Relaxed structures from a DFT study of randomly placed interstitial C atoms in NiAl (Pm-3m); 2.8 per 100 lattice sites, begun on the site that a DFT search chose

They can include metastable forms, forms that only their symmetry keeps from distorting, and reference structures, such as a clean host or a free molecule. Many lattices were held, and may come from another functional. Learned potentials proposed many of the starting structures, and made any amorphous part.

A periodic cell (106 Al, 6 C and 106 Ni atoms), relaxed in PBEsol with the lattice free:
218
Lattice="-0.0013 -11.5256 5.7454 2.9031 -5.7533 -11.4723 14.5403 2.8825 2.8716" pbc="T T T"
Al 4.383 -7.16 -9.947
Al 10.189 -4.337 -9.714
Ni 5.827 -8.623 -8.558
Ni 2.911 -8.531 -8.538
Ni 5.977 -5.96 -8.497
Ni 8.816 -5.881 -8.53
Ni 2.744 -5.78 -8.492
Ni 11.647 -5.826 -8.508
C 5.716 -4.308 -7.51
Al 4.356 -12.964 -7.213
Al 4.338 -10.083 -7.17
Al 7.245 -10.11 -7.159
Al 7.616 -4.335 -7.154
Al 15.98 -4.17 -7.178
Al 7.357 -7.275 -7.102
Al 10.231 -7.273 -7.119
Al 4.324 -7.21 -7.103
Al 13.121 -7.181 -7.127
Al 10.287 -4.327 -7.072
Al 13.076 -4.285 -7.135
Al 3.899 -4.348 -6.925
Ni 5.817 -5.655 -5.871
Ni 5.805 -2.998 -5.915
Ni 8.737 -11.513 -5.775
Ni 3.029 -17.209 -5.695
Ni 2.989 -14.479 -5.69
Ni 5.773 -14.447 -5.657
Ni 5.811 -11.584 -5.748
Ni 2.917 -11.512 -5.723
Ni 11.618 -11.528 -5.716
Ni 2.902 -8.663 -5.668
Ni 8.747 -8.674 -5.714
Ni 11.679 -8.702 -5.727
Ni 5.826 -8.639 -5.731
Ni 14.625 -8.638 -5.744
Ni 8.836 -5.8 -5.701
Ni 11.668 -5.784 -5.691
Ni 14.485 -5.659 -5.671
Ni 8.843 -2.865 -5.705
Ni 14.487 -2.862 -5.697
Ni 2.767 -2.767 -5.715
Ni 11.67 -2.82 -5.699
C 4.404 -15.826 -5.561
Ni 2.778 -5.893 -5.617
Al 7.366 -12.991 -4.373
Al 16.03 -10.15 -4.267
Al 4.423 -10.096 -4.306
Al 7.295 -10.095 -4.328
Al 10.184 -10.078 -4.303
Al 13.121 -10.098 -4.302
Al 4.387 -7.202 -4.29
Al 7.285 -7.153 -4.338
Al 10.216 -7.228 -4.29
Al 13.11 -7.226 -4.298
Al 15.996 -7.157 -4.272
Al 1.437 -4.326 -4.256
Al 4.307 -4.347 -4.278
Al 7.292 -4.329 -4.333
Al 10.234 -4.307 -4.272
Al 10.217 -1.403 -4.275
Al 7.389 -15.847 -4.246
Al 13.05 -12.953 -4.244
Al 4.347 -12.948 -4.233
Al 10.153 -12.883 -4.244
Al 13.056 -4.282 -4.249
Al 15.924 -4.335 -4.225
Al 13.06 -1.381 -4.236
Al 15.844 -1.444 -4.246
Al 4.445 -15.827 -3.664
Ni 14.492 -14.378 -2.871
Ni 5.956 -11.589 -2.899
Ni 14.563 -11.558 -2.863
Ni 8.745 -11.506 -2.851
Ni 11.626 -8.669 -2.883
Ni 14.561 -8.662 -2.897
Ni 5.934 -8.589 -2.923
Ni 8.735 -8.62 -2.884
Ni 2.866 -5.806 -2.856
Ni 11.635 -5.769 -2.872
Ni 5.826 -5.708 -2.898
Ni 8.758 -5.726 -2.899
Ni 2.911 -2.862 -2.884
Ni 5.766 -2.933 -2.891
Ni 8.738 -2.887 -2.919
Ni 2.729 -14.369 -2.771
Ni 8.818 -14.324 -2.802
Ni 11.616 -14.331 -2.764
Ni 6.011 -14.213 -2.815
Ni 2.876 -11.463 -2.83
Ni 11.615 -11.485 -2.848
Ni 2.916 -8.696 -2.835
Ni 14.479 -5.757 -2.833
Ni 14.502 -2.881 -2.784
Ni 11.639 -2.821 -2.826
Al 4.342 -12.973 -1.466
C 2.924 -10.074 -1.459
Al 4.797 -10.078 -1.463
Al 7.378 -10.058 -1.466
Al 13.078 -10.1 -1.466
Al 4.396 -7.166 -1.476
Al 10.182 -7.188 -1.456
Al 13.038 -7.226 -1.459
Al 7.308 -7.129 -1.475
Al 7.284 -4.306 -1.458
Al 7.242 -1.503 -1.495
Al 1.548 -1.382 -1.454
Al 7.387 -12.938 -1.396
Al 10.221 -12.91 -1.379
Al 13.086 -12.925 -1.399
Al 15.966 -12.946 -1.391
Al 10.178 -10.068 -1.436
Al 15.99 -10.074 -1.432
Al 1.36 -7.208 -1.414
Al 15.93 -7.213 -1.441
Al 1.445 -4.316 -1.401
Al 4.324 -4.316 -1.44
Al 10.192 -4.287 -1.439
Al 13.029 -4.293 -1.417
Al 4.38 -1.403 -1.413
Al 10.114 -1.445 -1.433
Al 13.093 -1.403 -1.382
Al 15.924 -4.379 -1.346
Ni 2.926 -11.465 -0.076
Ni 2.924 -8.675 -0.095
Ni 14.415 -8.678 -0.058
Ni 5.878 -11.641 -0.026
Ni 8.737 -11.535 0.008
Ni 11.64 -11.48 0.025
Ni 14.507 -11.512 0.006
Ni 11.604 -8.683 -0.022
Ni 8.726 -8.597 -0.038
Ni 5.895 -8.508 -0.033
Ni 2.852 -5.768 -0.031
Ni 11.607 -5.766 -0.014
Ni 5.808 -5.711 -0.025
Ni 8.776 -5.686 -0.023
Ni 14.375 -5.746 -0.024
Ni 5.802 -2.917 -0.005
Ni 8.729 -2.882 0.021
Ni 2.916 -2.829 0.001
Ni 11.644 -2.836 0.03
Ni 5.998 0.095 -0.024
Ni 11.527 0.091 0.007
Ni 14.484 -2.865 0.059
Ni 8.635 -0.245 0.116
Ni 14.641 0.029 0.067
Ni 2.899 0.088 0.101
Al 4.365 -13.04 1.338
Al 1.458 -10.074 1.345
Al 7.236 -10.077 1.27
Al 4.324 -7.139 1.345
Al 7.241 -13.086 1.37
Al 1.496 -12.904 1.446
Al 4.448 -10.071 1.37
Al 10.12 -10.081 1.423
Al 15.894 -10.037 1.438
Al 12.948 -7.263 1.436
Al 1.434 -7.24 1.395
Al 10.155 -7.216 1.399
Al 15.59 -7.21 1.368
Al 7.278 -7.095 1.368
Al 1.452 -4.266 1.442
Al 4.321 -4.309 1.415
Al 7.285 -4.319 1.431
Al 10.22 -4.306 1.45
Al 4.431 -1.435 1.406
Al 13.078 -1.332 1.437
Al 13.06 -10.093 1.459
Al 13.03 -4.344 1.453
Al 7.257 -1.553 1.51
Al 10.214 -1.457 1.491
Al 10.063 1.467 1.49
Al 13.136 1.501 1.464
Ni 5.761 -11.698 2.737
Ni 8.599 -11.598 2.699
Ni 2.985 -8.623 2.745
Ni 8.615 -8.589 2.704
Ni 5.766 -8.468 2.724
Ni 3.016 -11.523 2.754
Ni 2.871 -5.744 2.846
Ni 5.776 -5.719 2.835
Ni 8.759 -5.739 2.833
Ni 11.574 0.137 2.827
Ni 14.579 -11.507 2.921
Ni 11.546 -8.725 2.943
Ni 14.483 -8.647 2.897
Ni 11.564 -5.88 2.865
Ni 14.432 -5.842 2.864
Ni 5.801 -2.95 2.879
Ni 8.795 -2.925 2.917
Ni 11.703 -2.86 2.938
Ni 14.453 -2.86 2.922
Ni 14.641 0.154 2.853
Ni 11.573 -11.445 2.99
Al 7.013 -10.084 3.828
Al 1.565 -10.074 4.008
Al 7.245 -7.151 4.228
Al 4.372 -10.073 4.256
Al 9.534 -10.11 4.347
Al 13.045 -7.318 4.338
Al 4.357 -7.236 4.301
Al 10.085 -7.23 4.295
Al 13.02 -4.712 4.339
Al 10.196 -4.379 4.327
Al 7.287 -4.338 4.295
C 13.09 -2.846 4.325
Al 13.093 -0.981 4.29
C 11.433 -10.067 4.37
Al 13.342 -10.117 4.373
C 7.66 -10.107 5.619
Ni 6.005 -8.749 5.715
Ni 14.607 -8.625 5.729
Ni 14.56 -5.844 5.714
Ni 14.48 -2.881 5.701
Ni 11.525 -8.702 5.759
Ni 8.616 -8.432 5.828
Ni 11.581 -5.895 5.796
Al 13.097 -7.246 7.175

A periodic cell (106 Al, 6 C and 106 Ni atoms), relaxed in PBEsol with the lattice free:
218
Lattice="-2.9026 5.6849 -11.6974 2.8965 -11.3494 -5.8372 -14.4885 -2.8374 -0.0035" pbc="T T T"
Ni -0.056 -5.681 -17.517
Al -13.07 -7.034 -16.084
Al -10.241 -7.035 -16.096
Al -7.278 -4.271 -16.092
Al -4.352 -4.204 -16.077
Al -1.429 -4.205 -16.075
Al -7.212 -7.09 -16.032
Al -4.352 -7.082 -16.009
Ni -11.635 -8.472 -14.662
Ni -8.82 -8.452 -14.708
Ni -2.925 -5.598 -14.685
Ni 0.052 -5.609 -14.691
Ni -5.834 -2.846 -14.661
Ni -2.9 -2.822 -14.66
Ni -8.723 -5.659 -14.635
Ni -14.494 -5.638 -14.61
Ni -11.63 -5.62 -14.586
Ni -5.798 -5.639 -14.6
Ni -14.508 -2.814 -14.6
Ni -8.697 -2.819 -14.598
Ni -11.589 -2.807 -14.55
Al -4.398 1.417 -13.597
Al -1.426 -7.045 -13.513
Al -13.035 -9.887 -13.176
Al -10.274 -9.914 -13.18
Al -13.073 -7.071 -13.16
Al -10.184 -7.067 -13.175
Al -7.296 -7.083 -13.171
Al -4.323 -7.063 -13.163
Al -10.136 -4.237 -13.163
Al -7.241 -4.246 -13.161
Al -4.337 -4.248 -13.158
Al -1.463 -4.23 -13.193
Al -15.989 -1.455 -13.198
Al -7.207 -1.406 -13.165
Al -4.347 -1.434 -13.231
Al -1.494 -1.413 -13.176
Al -7.246 1.379 -13.175
Al -13.08 -4.234 -13.145
Al -13.073 -1.412 -13.128
Al -10.106 -1.401 -13.12
Ni -5.806 -8.571 -11.757
Ni -11.634 -8.484 -11.7
Ni -8.806 -8.476 -11.668
Ni -0.024 -8.401 -11.669
Ni -14.551 -5.683 -11.709
Ni -11.629 -5.654 -11.724
Ni -8.685 -5.676 -11.713
Ni -5.769 -5.685 -11.724
Ni -2.875 -5.683 -11.663
Ni -0.022 -5.664 -11.679
Ni -2.905 -2.855 -11.698
Ni -14.564 -2.848 -11.709
Ni -11.614 -2.816 -11.714
Ni -8.654 -2.793 -11.699
Ni -5.756 -2.821 -11.703
Ni -14.587 -0.031 -11.708
Ni -11.608 0.02 -11.705
Ni -8.626 0.033 -11.654
Ni -5.691 -0.048 -11.686
C -4.288 1.284 -11.715
Ni -2.944 2.702 -11.686
Ni -14.651 2.826 -11.682
Ni -11.605 2.943 -11.75
Ni -2.755 -8.4 -11.596
C -1.417 -6.991 -11.64
Ni -2.894 -0.056 -11.646
Ni -8.612 2.775 -11.546
Ni -5.736 2.688 -11.39
Al -10.141 -4.227 -10.359
Al -10.205 -9.899 -10.251
Al -13.088 -7.089 -10.257
Al -10.18 -7.061 -10.272
Al -7.223 -7.128 -10.285
Al -13.097 -4.252 -10.286
Al -7.214 -4.25 -10.28
Al -13.111 -1.419 -10.296
Al -10.147 -1.372 -10.259
Al -13.109 1.451 -10.28
Al -4.317 4.284 -10.271
Al -13.039 -9.893 -10.191
Al -7.305 -9.937 -10.223
Al -4.316 -9.936 -10.197
Al -4.382 -7.117 -10.195
Al -4.341 -4.277 -10.213
Al -1.466 -4.251 -10.158
Al -4.314 -1.485 -10.162
Al -1.466 -1.457 -10.194
Al -7.19 -1.397 -10.228
Al -15.983 1.391 -10.25
Al -10.206 1.437 -10.24
Al -1.45 1.368 -10.191
Al -7.219 1.334 -10.112
Al -1.449 -7.069 -9.769
Al -4.298 1.352 -9.826
Ni -11.644 -5.663 -8.908
Ni -8.655 -5.695 -8.909
Ni -11.656 -2.803 -8.918
Ni -8.661 -2.771 -8.884
Ni -11.735 -0.016 -8.881
Ni -11.608 -11.328 -8.775
Ni -8.842 -11.304 -8.804
Ni -5.823 -8.574 -8.759
Ni -11.599 -8.461 -8.792
Ni -8.729 -8.491 -8.824
Ni -14.464 -5.686 -8.752
Ni -5.829 -5.68 -8.78
Ni -14.503 -2.86 -8.764
Ni -14.516 -0.009 -8.801
Ni -5.793 2.89 -8.826
Ni -5.822 -11.375 -8.725
Ni -2.952 -8.544 -8.664
Ni 0.098 -8.495 -8.672
Ni -2.898 -2.87 -8.669
Ni -5.821 -2.849 -8.75
Ni -8.707 0.016 -8.704
Ni -8.702 2.757 -8.677
Ni -2.784 2.827 -8.733
Ni -2.982 -5.653 -8.639
Ni 0.078 -5.635 -8.637
Ni -5.736 -0.119 -8.64
Ni -2.842 -0.083 -8.636
Al -10.148 -4.233 -7.732
Al -10.134 -7.058 -7.378
Al -7.295 -4.258 -7.361
Al -13.012 -4.237 -7.362
Al -10.23 -1.407 -7.377
Al -10.59 1.427 -7.353
Al -10.292 -12.748 -7.286
Al -4.331 -9.974 -7.279
Al -12.976 -9.898 -7.283
Al -10.173 -9.876 -7.321
Al -7.336 -9.91 -7.313
Al -1.406 -9.91 -7.29
Al 1.449 -9.934 -7.284
Al -7.301 -7.092 -7.338
Al -4.424 -7.121 -7.295
Al -12.961 -7.041 -7.301
Al -4.422 -4.272 -7.287
Al -1.429 -4.272 -7.293
Al -4.341 -1.478 -7.25
Al -1.406 -1.46 -7.275
Al -13.05 -1.427 -7.329
Al -7.268 -1.442 -7.275
C -8.715 1.368 -7.284
Al -1.417 1.426 -7.272
Al -1.442 -7.096 -7.193
Al -4.226 1.419 -7.212
Al -6.839 1.476 -7.238
Ni -5.832 -11.361 -5.85
Ni -5.863 -8.549 -5.872
Ni -5.916 -5.695 -5.872
Ni -2.953 -5.721 -5.868
Ni 0.086 -5.683 -5.866
Ni -2.899 -2.88 -5.867
Ni -14.466 -2.837 -5.882
Ni 0.088 -2.827 -5.87
Ni -8.745 0.025 -5.87
Ni -11.583 -11.297 -5.828
Ni -8.827 -11.258 -5.813
Ni -2.777 -11.339 -5.771
Ni 0.024 -11.272 -5.774
Ni -8.737 -8.463 -5.835
Ni -2.932 -8.538 -5.849
Ni 0.067 -8.485 -5.838
Ni -11.528 -8.45 -5.843
Ni -11.5 -5.603 -5.846
Ni -8.761 -5.63 -5.841
C -10.123 -4.23 -5.839
Ni -11.531 -2.865 -5.838
Ni -5.887 -2.87 -5.842
Ni -8.781 -2.824 -5.841
Ni -14.521 0.019 -5.841
Ni -11.702 -0.027 -5.807
Ni -5.715 -0.01 -5.806
Ni -2.864 -0.009 -5.841
Al -1.396 -4.306 -4.553
Al -4.427 -4.339 -4.5
Al -4.356 -1.401 -4.461
Al -1.403 -1.412 -4.459
Al -7.279 -9.908 -4.377
Al -12.973 -7.075 -4.417
Al -7.289 -7.078 -4.358
Al -4.423 -7.145 -4.436
Al -1.447 -7.12 -4.428
Al 1.497 -7.076 -4.392
Al -13.034 -4.248 -4.397
Al -13.094 -1.44 -4.397
Al -7.26 -1.405 -4.4
Al -1.446 1.45 -4.401
Al -10.155 -9.869 -4.339
Al -10.127 -7.06 -4.3
Al -7.292 -4.249 -4.322
Al -10.21 -1.383 -4.344
Al -4.294 1.456 -4.329
Al -10.134 -4.194 -3.945
Ni -2.943 -2.893 -3.345
Ni -2.948 -5.774 -3.091
Ni 0.021 -5.702 -3.066
Ni -5.741 -2.862 -3.031
Ni 0.063 -2.846 -3.033
Ni -5.689 0 -2.975
Ni -2.844 0.048 -2.988
Ni -5.772 -5.677 -2.926
Ni -14.538 -2.875 -2.934
Ni -11.638 -5.687 -2.829
Ni -8.662 -5.664 -2.759
Ni -11.783 -2.849 -2.846
Ni -8.642 -2.745 -2.731
C -2.971 -2.81 -1.53
Al -1.453 -1.433 -1.485
Al -13.137 -4.311 -1.433
Al -7.165 -4.253 -1.408
Al -6.808 -1.463 -1.421
Al -10.574 -1.385 -1.445
C -8.689 -1.323 -1.423
Al -4.247 -1.316 -1.449
Al -10.217 -4.251 -1.335

A periodic cell (106 Al, 6 C and 106 Ni atoms), relaxed in PBEsol with the lattice free:
218
Lattice="0.0012 -5.745 11.5911 -8.6529 8.622 5.7968 -11.5447 -8.6262 -2.9034" pbc="T T T"
Al -12.961 -7.27 -1.524
Al -10.056 -7.209 -1.495
Ni -11.48 -8.7 -0.083
Ni -14.438 -5.89 -0.064
Ni -11.507 -5.835 -0.029
Ni -11.555 -3.253 0.001
Ni -3.301 -2.845 0.046
Ni -8.629 -5.688 0.067
Ni -8.567 -2.911 0.137
Ni -5.823 -2.845 0.068
Al -13.019 -4.496 1.336
Al -12.959 -7.309 1.363
Al -10.042 -7.274 1.361
Al -15.852 -4.435 1.387
Al -4.383 1.426 1.449
Al -10.069 -4.376 1.476
Al -7.21 -4.302 1.533
Al -1.442 -1.463 1.47
Al -13.051 -1.404 1.525
Al -7.246 -1.397 1.515
Al -4.436 -1.39 1.524
Al -4.405 -4.305 1.565
Al -10.098 -1.357 1.592
Ni -14.41 -3.016 2.713
Ni -11.526 -8.708 2.834
Ni -8.619 -8.665 2.833
Ni -14.447 -5.908 2.774
Ni -11.501 -5.877 2.772
Ni -11.533 -2.911 2.812
Ni -8.657 -5.787 2.883
Ni -5.8 -5.76 2.94
Ni -17.218 -3.042 2.876
Ni -8.711 -2.854 2.909
Ni -2.892 -0.067 2.854
Ni -14.436 0.039 2.921
Ni -5.839 0.014 2.946
Ni -5.761 2.842 2.884
Ni -2.933 -2.877 2.965
Ni -5.826 -2.84 2.975
Ni -17.086 0.042 2.964
Ni -11.59 0.109 2.991
Ni -8.702 0.066 2.96
Ni -8.654 2.955 2.99
Al -12.98 -4.416 3.925
Al -12.99 -7.274 4.249
Al -10.107 -7.236 4.209
Al -12.996 -10.126 4.313
Al -10.101 -10.106 4.285
Al -7.233 -7.187 4.317
Al -15.819 -4.509 4.313
Al -10.123 -4.323 4.276
Al -7.247 -4.285 4.345
Al -12.964 -1.497 4.316
Al -1.42 -1.497 4.324
Al -4.344 1.352 4.313
Al -15.851 1.855 4.339
Al -7.123 4.259 4.327
Al -13.088 4.368 4.315
Al -4.36 -4.303 4.38
Al -15.753 -1.91 4.363
Al -18.602 -1.496 4.385
Al -4.358 -1.452 4.373
Al -10.171 -1.433 4.371
Al -7.269 -1.422 4.381
C -15.755 -0.027 4.366
Al -7.234 1.434 4.38
Al -13.013 1.536 4.378
Al -10.138 1.493 4.417
Al -10.118 4.335 4.365
Ni -11.583 -8.676 5.677
Ni -8.664 -8.662 5.658
Ni -11.607 -5.758 5.661
Ni -8.689 -5.698 5.683
Ni -17.158 -0.027 5.736
Ni -8.298 5.819 5.722
Ni -11.535 -11.561 5.759
Ni -14.388 -8.66 5.789
Ni -14.324 -5.77 5.82
Ni -5.826 -5.726 5.77
C -12.932 -4.382 5.802
Ni -11.596 -2.946 5.812
Ni -8.726 -2.862 5.776
Ni -5.82 -2.862 5.809
Ni -2.894 -2.893 5.815
Ni -2.887 -0.061 5.75
Ni -14.414 -0.015 5.763
Ni -11.607 -0.007 5.811
Ni -8.707 -0.01 5.797
Ni -5.783 -0.005 5.813
Ni -8.613 2.846 5.825
Ni -5.742 2.782 5.795
Ni -11.624 2.919 5.838
Ni -17.244 -3.052 5.854
Ni -14.316 -3.06 5.878
Ni -14.417 2.988 5.862
C -10.136 5.65 5.902
Al -10.118 -7.191 6.846
Al -10.121 -10.074 7.145
Al -12.975 -10.113 7.21
Al -7.289 -7.152 7.174
Al -4.395 -7.141 7.202
Al -7.292 -4.304 7.24
Al -4.391 -4.299 7.233
Al -18.685 -1.49 7.205
Al -15.816 -1.523 7.24
Al -10.134 -1.424 7.248
Al -7.249 -1.422 7.248
Al -15.839 1.455 7.246
Al -10.127 1.452 7.241
Al -15.799 -7.227 7.268
Al -12.955 -7.243 7.259
Al -15.811 -4.394 7.328
Al -1.45 -4.353 7.262
Al -10.103 -4.301 7.254
Al -4.34 -1.453 7.253
Al -12.981 -1.43 7.285
Al -13.007 1.449 7.255
Al -7.203 1.412 7.265
Al -4.287 1.37 7.261
Al -7.139 4.243 7.273
Al -10.09 4.264 7.338
Al -12.939 -4.337 7.68
Ni -11.495 -11.553 8.624
Ni -8.667 -11.385 8.623
Ni -5.855 -8.547 8.63
Ni -5.879 -5.741 8.65
Ni -14.366 -8.682 8.732
Ni -11.5 -8.688 8.662
Ni -8.781 -8.548 8.702
C -10.222 -7.222 8.734
Ni -17.253 -5.801 8.713
Ni -8.782 -5.824 8.714
Ni -3.01 -5.735 8.683
Ni -17.288 -2.916 8.685
Ni -5.833 -2.859 8.679
Ni -2.91 -2.915 8.67
Ni -8.682 -2.822 8.693
Ni -14.429 0.005 8.684
Ni -11.535 0.033 8.705
Ni -8.675 0.038 8.696
Ni -5.753 0.003 8.712
Ni -5.705 2.813 8.744
Ni -11.57 2.895 8.705
Ni -8.636 2.864 8.686
Ni -8.575 5.696 8.747
Ni -14.359 -5.835 8.835
Ni -11.453 -5.759 8.847
Ni -14.414 -2.823 8.784
Ni -11.478 -2.822 8.784
Al -12.976 -10.191 10.067
Al -10.061 -10.137 10.142
Al -7.253 -9.908 10.137
Al -4.515 -7.127 10.116
Al -18.718 -4.348 10.132
Al -15.831 -4.297 10.132
Al -7.263 -4.287 10.133
Al -4.412 -4.291 10.117
Al -1.48 -4.342 10.127
Al -4.317 -1.454 10.132
Al -15.869 -1.429 10.11
Al -7.224 -1.404 10.148
Al -12.994 1.453 10.148
Al -15.82 -7.232 10.165
Al -12.985 -7.244 10.224
Al -7.258 -7.134 10.205
Al -10.033 -4.202 10.209
Al -12.969 -1.385 10.163
Al -10.073 -1.368 10.184
Al -7.194 1.425 10.161
Al -10.101 1.463 10.156
Al -7.184 4.245 10.178
Al -10.093 4.299 10.164
Al -12.989 -4.227 10.264
Al -10 -7.17 10.601
Ni -17.298 -2.865 11.543
Ni -14.428 -8.759 11.559
Ni -17.189 -5.704 11.558
Ni -14.45 -5.666 11.621
Ni -5.838 -5.695 11.629
Ni -3.045 -5.693 11.599
Ni -5.814 -2.853 11.583
Ni -2.904 -2.92 11.565
Ni -14.455 -2.79 11.595
Ni -11.507 -2.799 11.648
Ni -8.624 -2.792 11.649
Ni -14.469 0.036 11.565
Ni -11.551 0.025 11.601
Ni -8.643 0.048 11.638
Ni -5.735 -0.018 11.592
Ni -11.564 2.897 11.596
Ni -8.643 2.851 11.615
Ni -8.631 5.697 11.597
Ni -8.596 -5.632 11.728
Ni -11.502 -5.365 11.703
C -11.618 -7.188 11.75
Al -15.736 -7.231 12.982
Al -18.658 -4.315 13.029
Al -15.846 -4.222 13.024
Al -4.309 -1.497 13.002
Al -13.015 -1.365 13.006
Al -15.931 -1.348 13
Al -7.133 1.437 13.046
Al -18.287 -7.166 13.058
Al -13.031 -4.182 13.126
Al -7.228 -4.242 13.106
Al -7.204 -1.394 13.073
Al -10.085 -1.347 13.094
Al -10.137 1.47 13.053
Al -10.069 -4.168 13.16
Ni -20.137 -5.785 14.403
Ni -14.467 -2.692 14.423
Ni -5.659 -0.068 14.447
Ni -11.663 0.044 14.415
Ni -8.622 0.113 14.524
Ni -8.569 2.868 14.509
Ni -11.574 -2.754 14.552
C -8.627 1.496 15.9
Al -10.51 1.412 15.985
